Relaxed crystal structures

SrMnN2 (P21/c), relaxed in r2SCAN:
{"group": "P2_1/c", "cell": {"a": 6.032, "b": 7.487, "c": 5.521, "beta": 112.27}, "sites": [["Sr", "4e", 0.1597, 0.0809, 0.3262], ["Mn", "4e", 0.3832, 0.6407, 0.4318], ["N", "4e", 0.2878, 0.0917, 0.9217], ["N", "4e", 0.2468, 0.7124, 0.0886]]}
